Relaxed structures: Fm-3m Ir(100) on Fm-3m CaS(100)

9 cells of Ir(100) on 4 of CaS(100), with [01-1] along [011]; the film is strained by −1.1% and −1.1% in the plane and +0.9% along its normal. The learned potential PET-MAD placed the film on the substrate, for up to three pairs of terminations. DFT then relaxed up to 6 Å on each side of the interface, with the rest of the substrate held and the rest of the film rigid, and the same atoms of each slab alone.

The interface (Ca28Ir63S28), relaxed in r2SCAN+rVV10:
119
Lattice="8.0386 0 0 0 8.0386 0 0 0 44.8" pbc="T T F"
S 2.013 2.008 6.906
S 6.032 2.008 6.906
S 2.013 6.027 6.906
S 6.032 6.027 6.906
Ca 0.003 4.017 6.988
Ca 4.023 4.017 6.988
Ca 0.003 8.036 6.988
Ca 4.023 8.036 6.988
Ca 2.012 2.009 9.746
Ca 6.031 2.009 9.746
Ca 2.012 6.028 9.746
Ca 6.031 6.028 9.746
S 0 -0.001 9.781
S 4.02 -0.001 9.781
S 0 4.019 9.781
S 4.02 4.019 9.781
Ca 0 0 12.604
Ca 4.019 0 12.604
S 2.01 2.01 12.604
S 6.029 2.01 12.604
Ca 0 4.019 12.604
Ca 4.019 4.019 12.604
S 2.01 6.029 12.604
S 6.029 6.029 12.604
S 0 0 15.446
S 4.019 0 15.446
Ca 2.01 2.01 15.446
Ca 6.029 2.01 15.446
S 0 4.019 15.446
S 4.019 4.019 15.446
Ca 2.01 6.029 15.446
Ca 6.029 6.029 15.446
Ca 0 0 18.288
Ca 4.019 0 18.288
S 2.01 2.01 18.288
S 6.029 2.01 18.288
Ca 0 4.019 18.288
Ca 4.019 4.019 18.288
S 2.01 6.029 18.288
S 6.029 6.029 18.288
S 4.018 0.005 21.085
S 8.038 0.029 21.119
S 4.018 4.016 21.085
S 8.038 3.992 21.12
Ca 2.007 6.03 21.11
Ca 6.03 6.03 21.11
Ca 2.032 2.01 21.154
Ca 6.004 2.01 21.154
Ca 8.037 4.03 23.922
Ca 4.017 4.142 23.88
S 1.998 6.031 23.897
S 6.037 6.031 23.898
Ca 4.017 7.92 23.88
Ca 8.037 8.032 23.922
S 2.162 2.012 24.186
S 5.872 2.012 24.185
Ir 2.647 6.034 26.265
Ir 5.385 6.034 26.265
Ir 2.636 0.68 26.378
Ir 5.396 0.68 26.378
Ir 2.636 3.351 26.379
Ir 5.396 3.35 26.38
Ir 8.035 6.034 26.499
Ir 8.035 0.683 26.574
Ir 8.035 3.348 26.574
Ir 4.016 4.69 28.195
Ir 4.016 7.379 28.195
Ir 4.016 2.015 28.282
Ir 1.364 4.7 28.311
Ir 6.668 4.7 28.312
Ir 1.364 7.369 28.311
Ir 6.668 7.369 28.311
Ir 1.352 2.015 28.364
Ir 6.68 2.015 28.364
Ir 2.697 0.665 30.24
Ir 5.335 0.665 30.239
Ir 2.697 3.365 30.24
Ir 5.335 3.365 30.24
Ir 2.694 6.035 30.219
Ir 5.338 6.035 30.219
Ir 8.035 6.035 30.23
Ir 8.035 0.663 30.257
Ir 8.035 3.367 30.257
Ir 1.336 2.015 32.193
Ir 4.016 2.015 32.193
Ir 6.695 2.015 32.193
Ir 1.336 4.695 32.193
Ir 4.016 4.695 32.193
Ir 6.695 4.695 32.193
Ir 1.336 7.375 32.193
Ir 4.016 7.375 32.193
Ir 6.695 7.375 32.193
Ir 2.677 0.674 34.139
Ir 5.357 0.674 34.139
Ir 8.036 0.674 34.139
Ir 2.677 3.354 34.139
Ir 5.357 3.354 34.139
Ir 8.036 3.354 34.139
Ir 2.677 6.033 34.139
Ir 5.357 6.033 34.139
Ir 8.036 6.033 34.139
Ir 1.339 2.012 36.079
Ir 4.019 2.012 36.079
Ir 6.698 2.012 36.079
Ir 1.339 4.691 36.079
Ir 4.019 4.691 36.079
Ir 6.698 4.691 36.079
Ir 1.339 7.371 36.079
Ir 4.019 7.371 36.079
Ir 6.698 7.371 36.079
Ir 0.002 0.67 37.928
Ir 2.682 0.67 37.928
Ir 5.361 0.67 37.928
Ir 0.002 3.349 37.928
Ir 2.682 3.349 37.928
Ir 5.361 3.349 37.928
Ir 0.002 6.029 37.928
Ir 2.682 6.029 37.928
Ir 5.361 6.029 37.928

The strained slab of Fm-3m Ir(100) alone (Ir63), relaxed in r2SCAN+rVV10:
63
Lattice="8.0386 0 0 0 8.0386 0 0 0 25.6" pbc="T T F"
Ir 2.673 0.684 7.035
Ir 5.353 0.684 7.034
Ir 8.032 0.684 7.034
Ir 2.673 3.363 7.034
Ir 5.353 3.363 7.034
Ir 8.032 3.363 7.034
Ir 2.673 6.043 7.034
Ir 5.353 6.043 7.034
Ir 8.032 6.043 7.034
Ir 1.333 2.024 8.902
Ir 4.013 2.024 8.902
Ir 6.692 2.024 8.901
Ir 1.333 4.703 8.901
Ir 4.013 4.703 8.902
Ir 6.692 4.703 8.901
Ir 1.333 7.383 8.901
Ir 4.013 7.383 8.902
Ir 6.692 7.383 8.901
Ir 2.673 0.684 10.843
Ir 5.352 0.684 10.843
Ir 8.032 0.684 10.843
Ir 2.673 3.364 10.843
Ir 5.352 3.364 10.843
Ir 8.032 3.364 10.844
Ir 2.673 6.043 10.843
Ir 5.352 6.043 10.843
Ir 8.032 6.043 10.843
Ir 1.332 2.025 12.8
Ir 4.012 2.025 12.8
Ir 6.691 2.025 12.8
Ir 1.332 4.704 12.8
Ir 4.012 4.704 12.8
Ir 6.691 4.704 12.8
Ir 1.332 7.384 12.8
Ir 4.012 7.384 12.8
Ir 6.691 7.384 12.8
Ir 2.673 0.683 14.746
Ir 5.353 0.683 14.746
Ir 8.032 0.683 14.746
Ir 2.673 3.363 14.746
Ir 5.353 3.363 14.746
Ir 8.032 3.363 14.746
Ir 2.673 6.043 14.746
Ir 5.353 6.043 14.746
Ir 8.032 6.043 14.746
Ir 1.335 2.021 16.687
Ir 4.015 2.021 16.687
Ir 6.694 2.021 16.687
Ir 1.335 4.701 16.687
Ir 4.015 4.701 16.687
Ir 6.694 4.701 16.687
Ir 1.335 7.38 16.687
Ir 4.015 7.38 16.687
Ir 6.694 7.38 16.687
Ir 2.677 0.679 18.536
Ir 5.357 0.679 18.536
Ir 8.036 0.679 18.536
Ir 2.677 3.359 18.536
Ir 5.357 3.359 18.536
Ir 8.036 3.359 18.536
Ir 2.677 6.038 18.536
Ir 5.357 6.038 18.536
Ir 8.036 6.038 18.536
